Relaxed crystal structures

TiFeSi (Pnma), relaxed in r2SCAN:
{"group": "Pnma", "cell": {"a": 6.32, "b": 3.441, "c": 7.392}, "sites": [["Ti", "4c", 0.0392, 0.25, 0.1726], ["Fe", "4c", 0.1318, 0.25, 0.5611], ["Si", "4c", 0.257, 0.25, 0.8681]]}

Ti4Fe4Si7 (I4/mmm), relaxed in r2SCAN:
{"group": "I4/mmm", "cell": {"a": 12.672, "c": 4.828}, "sites": [["Ti", "8h", 0.3652, 0.3652, 0], ["Ti", "8i", 0.1916, 0, 0], ["Fe", "16k", 0.1499, 0.6499, 0.25], ["Si", "4e", 0, 0, 0.2499], ["Si", "8h", 0.2048, 0.2048, 0], ["Si", "8i", 0.4065, 0, 0], ["Si", "8j", 0.2095, 0.5, 0]]}
